Relaxed structures: P4/nmm CuMnAs(100) on P63/mmc AuSn(0001)

2 cells of CuMnAs(100) on 3 of AuSn(0001), with [01-1] along [1-100]; the film is strained by +3.7% and −0.6% in the plane and −1.7% along its normal. The learned potential PET-MAD placed the film on the substrate, for up to three pairs of terminations. DFT then relaxed up to 6 Å on each side of the interface, with the rest of the substrate held and the rest of the film rigid, and the same atoms of each slab alone.

The interface (14 As, 15 Au, 14 Cu, 14 Mn and 15 Sn atoms), relaxed in r2SCAN+rVV10:
72
Lattice="0 7.5072 0 -6.5014 -3.7536 0 0 0 40.32" pbc="T T F"
Sn -4.341 -2.502 7.404
Sn -2.174 1.251 7.404
Sn -0.007 5.005 7.404
Au -4.341 0 8.589
Au -0.006 0 8.589
Au -2.173 3.754 8.589
Sn -2.17 -1.251 10.038
Sn -4.337 2.502 10.038
Sn -0.003 2.502 10.038
Au -4.337 -0.001 11.467
Au -0.003 0 11.467
Au -2.17 3.753 11.467
Sn -4.334 -2.502 12.876
Sn -2.167 1.251 12.876
Sn 0 5.005 12.876
Au -4.334 0 14.272
Au 0 0 14.272
Au -2.167 3.754 14.272
Sn -2.199 6.199 15.649
Sn -4.302 2.483 15.681
Sn -0.054 2.467 15.723
Au -4.341 -0.119 17.053
Au -0.03 7.435 17.084
Au -2.216 3.675 17.188
Sn -6.477 1.231 18.289
Sn -4.458 4.787 18.484
Sn -2.208 0.504 18.671
Au -1.407 2.832 19.757
Au -4.906 -0.343 19.892
Au -2.089 5.562 20.009
As -5.225 3.352 21.645
Mn -6.485 1.074 21.653
Cu -6.027 -1.802 21.763
As -1.991 1.474 21.862
Cu -2.824 3.834 21.9
Mn -3.302 -0.722 21.954
Mn -0.553 0.025 23.494
Mn -3.96 1.97 23.523
As -5.194 -0.274 23.646
Cu -4.426 4.792 23.61
As -1.875 5.34 23.612
Cu -1.129 2.915 23.664
Mn -3.281 -0.793 25.446
As -2.013 1.409 25.442
Cu -6.034 -1.811 25.469
As -5.259 3.297 25.459
Cu -2.783 3.839 25.454
Mn -0.029 4.852 25.478
As -5.165 -0.297 27.308
Mn -0.626 0.057 27.308
Mn -3.877 1.934 27.308
Cu -1.147 2.908 27.308
Cu -4.398 4.785 27.308
As -1.914 5.333 27.308
Cu -6.023 -1.784 29.165
Mn -3.293 -0.809 29.165
As -2.005 1.421 29.165
As -5.256 3.298 29.165
Cu -2.772 3.847 29.165
Mn -0.043 4.821 29.165
As -5.165 -0.297 31.021
Mn -0.626 0.057 31.021
Mn -3.877 1.934 31.021
Cu -1.147 2.908 31.021
Cu -4.398 4.785 31.021
As -1.914 5.333 31.021
Cu -6.023 -1.784 32.877
Mn -3.293 -0.809 32.877
As -2.005 1.421 32.877
As -5.256 3.298 32.877
Cu -2.772 3.847 32.877
Mn -0.043 4.821 32.877

The strained slab of P4/nmm CuMnAs(100) alone (14 As, 14 Cu and 14 Mn atoms), relaxed in r2SCAN+rVV10:
42
Lattice="0 7.5072 0 -6.5014 -3.7536 0 0 0 25.6" pbc="T T F"
As -1.948 1.506 7.117
As -5.199 3.383 7.117
Cu -6.075 -1.889 7.453
Mn -3.194 -0.653 7.497
Mn -6.445 1.223 7.497
Cu -2.824 3.742 7.453
Mn -0.638 0.021 8.998
Mn -3.889 1.897 8.998
As -5.176 -0.332 9.079
As -1.926 5.298 9.079
Cu -1.186 2.826 9.155
Cu -4.436 4.703 9.155
Cu -6.036 -1.821 10.96
Mn -3.289 -0.817 10.951
As -2.023 1.376 10.956
As -5.274 3.252 10.956
Cu -2.785 3.809 10.96
Mn -0.039 4.813 10.951
As -5.17 -0.321 12.8
Mn -0.631 0.033 12.8
Mn -3.882 1.91 12.8
Cu -1.152 2.884 12.8
Cu -4.403 4.761 12.8
As -1.919 5.309 12.8
Cu -6.028 -1.808 14.656
Mn -3.299 -0.833 14.656
As -2.011 1.398 14.656
As -5.261 3.275 14.656
Cu -2.778 3.823 14.656
Mn -0.048 4.797 14.656
As -5.17 -0.321 16.512
Mn -0.631 0.033 16.512
Mn -3.882 1.91 16.512
Cu -1.152 2.884 16.512
Cu -4.403 4.761 16.512
As -1.919 5.309 16.512
Cu -6.028 -1.808 18.369
Mn -3.299 -0.833 18.369
As -2.011 1.398 18.369
As -5.261 3.275 18.369
Cu -2.778 3.823 18.369
Mn -0.048 4.797 18.369

The interface (14 As, 15 Au, 14 Cu, 14 Mn and 15 Sn atoms), relaxed in r2SCAN+rVV10:
72
Lattice="0 7.5072 0 -6.5014 -3.7536 0 0 0 40.32" pbc="T T F"
Au -4.341 -0.011 7.294
Au -2.173 3.743 7.294
Au -0.006 7.496 7.294
Sn -2.172 1.244 8.465
Sn -4.339 4.998 8.465
Sn -0.005 4.998 8.465
Au -6.499 -3.75 10.103
Au -4.332 0.003 10.103
Au -2.164 3.757 10.103
Sn -6.499 -1.25 11.462
Sn -2.165 -1.25 11.462
Sn -4.332 2.504 11.462
Au -4.334 0 12.902
Au 0 0 12.902
Au -2.167 3.754 12.902
Sn -4.334 -2.502 14.299
Sn -2.167 1.251 14.299
Sn 0 5.005 14.299
Au -6.496 -3.723 15.672
Au -4.365 -0.014 15.706
Au -2.155 3.739 15.728
Sn -4.298 2.466 17.095
Sn -2.168 6.249 17.06
Sn -0.024 2.514 17.173
Au -6.443 3.643 18.453
Au -4.291 -0.052 18.56
Au -2.247 3.857 18.627
Sn -2.082 1.252 19.587
Sn -4.458 -2.511 19.76
Sn -6.467 1.209 19.78
Mn -2.226 4.616 21.724
Mn -5.482 -0.76 21.898
As -1.052 -0.541 22.008
As -4.218 1.492 21.961
Cu -5.084 3.794 22.019
Cu -1.743 1.857 22.073
As -4.13 -2.198 23.75
Mn -2.901 0.004 23.739
As -0.876 3.429 23.723
Cu -0.103 1.003 23.819
Mn -6.117 1.892 23.752
Cu -3.365 2.913 23.805
Mn -5.494 -0.823 25.598
As -0.991 -0.502 25.617
As -4.238 1.384 25.619
Cu -1.746 1.936 25.604
Cu -5.002 3.814 25.617
Mn -2.261 4.811 25.591
As -4.137 -2.208 27.463
Mn -2.849 0.022 27.463
Cu -0.119 0.997 27.463
Mn -6.1 1.899 27.463
Cu -3.37 2.874 27.463
As -0.887 3.422 27.463
Mn -5.517 -0.844 29.319
As -0.978 -0.49 29.319
As -4.229 1.387 29.319
Cu -1.745 1.935 29.319
Cu -4.995 3.812 29.319
Mn -2.266 4.787 29.319
As -4.137 -2.208 31.175
Mn -2.849 0.022 31.175
Cu -0.119 0.997 31.175
Mn -6.1 1.899 31.175
Cu -3.37 2.874 31.175
As -0.887 3.422 31.175
Mn -5.517 -0.844 33.031
As -0.978 -0.49 33.031
As -4.229 1.387 33.031
Cu -1.745 1.935 33.031
Cu -4.995 3.812 33.031
Mn -2.266 4.787 33.031
